Relaxed surfaces of InBi (P4/mmm)

Miller indices refer to the conventional cell with roughly a = 3.4 Å, c = 5.2 Å. A slab's termination, or an adsorbate's site, needn't be the most stable one. Unless it was free, the lattice is the bulk crystal's, which may come from another functional.

A (101) slab (6 Bi and 6 In atoms), relaxed in PBEsol:
12
Lattice="3.3818 0 0 0 6.0398 0 0 0 28.4699" pbc="T T F"
In 0 4.362 7.245
Bi 1.691 1.312 7.377
In 0 2.493 10.005
Bi 1.691 5.521 9.975
Bi 1.691 3.296 12.813
In 0 0.299 12.859
In 0 4.565 15.611
Bi 1.691 1.568 15.657
In 0 2.371 18.465
Bi 1.691 5.383 18.495
Bi 1.691 3.552 21.093
In 0 0.502 21.225

A (201) slab (20 Bi and 20 In atoms), relaxed in PBEsol:
40
Lattice="3.3818 0 0 0 21.1287 0 0 0 30.4794" pbc="T T F"
In 0 21.125 7.585
Bi 1.691 18.255 8.147
Bi 1.691 7.558 8.219
In 0 15.417 8.819
In 0 4.785 8.945
Bi 1.691 12.6 9.672
Bi 1.691 1.956 9.752
In 0 9.673 10.025
In 0 20.088 10.572
Bi 1.691 6.708 11.191
Bi 1.691 17.26 11.165
In 0 14.242 12.012
In 0 3.78 12.164
Bi 1.691 11.181 12.592
Bi 1.691 0.814 12.849
In 0 8.362 13.604
In 0 18.985 13.7
Bi 1.691 16.001 14.416
Bi 1.691 5.493 14.569
In 0 13.067 15.091
In 0 2.649 15.388
Bi 1.691 10.223 15.91
Bi 1.691 20.844 16.063
In 0 17.859 16.779
In 0 7.354 16.875
Bi 1.691 14.902 17.63
Bi 1.691 4.535 17.887
In 0 11.935 18.316
In 0 1.474 18.468
Bi 1.691 9.008 19.288
Bi 1.691 19.585 19.314
In 0 16.757 19.907
In 0 6.043 20.454
Bi 1.691 13.76 20.727
Bi 1.691 3.116 20.807
In 0 10.931 21.534
In 0 0.298 21.66
Bi 1.691 8.158 22.26
Bi 1.691 18.589 22.332
In 0 15.719 22.895

A (110) slab (7 Bi and 7 In atoms), relaxed in PBEsol with the first 6 atoms held:
14
Lattice="4.7826 0 0 0 5.0042 0 0 0 28.8079" pbc="T T F"
In 2.391 0 12.013
Bi 0 2.502 12.013
In 0 0 14.404
Bi 2.391 2.502 14.404
In 2.391 0 16.795
Bi 0 2.502 16.795
In 2.391 0 7.194
Bi 0 2.502 7.405
Bi 2.391 2.502 9.508
In 0 0 9.666
In 0 0 19.142
Bi 2.391 2.502 19.299
Bi 0 2.502 21.403
In 2.391 0 21.614

A (112) slab (9 Bi and 9 In atoms), relaxed in PBEsol with the first 6 atoms held:
18
Lattice="4.7826 0 0 0 6.9221 0 0 0 28.29" pbc="T T F"
Bi 2.391 2.122 12.416
In 2.391 5.583 12.416
Bi 0 0.47 14.145
In 0 3.931 14.145
In 2.391 2.279 15.874
Bi 2.391 5.74 15.874
In 0 4.129 7.356
Bi 0 0.995 7.565
Bi 2.391 5.753 8.647
In 2.391 2.422 9.099
In 0 0.697 10.684
Bi 0 4.442 10.655
In 0 0.243 17.606
Bi 0 3.42 17.635
In 2.391 5.44 19.191
Bi 2.391 2.109 19.643
Bi 0 6.867 20.725
In 0 3.733 20.934
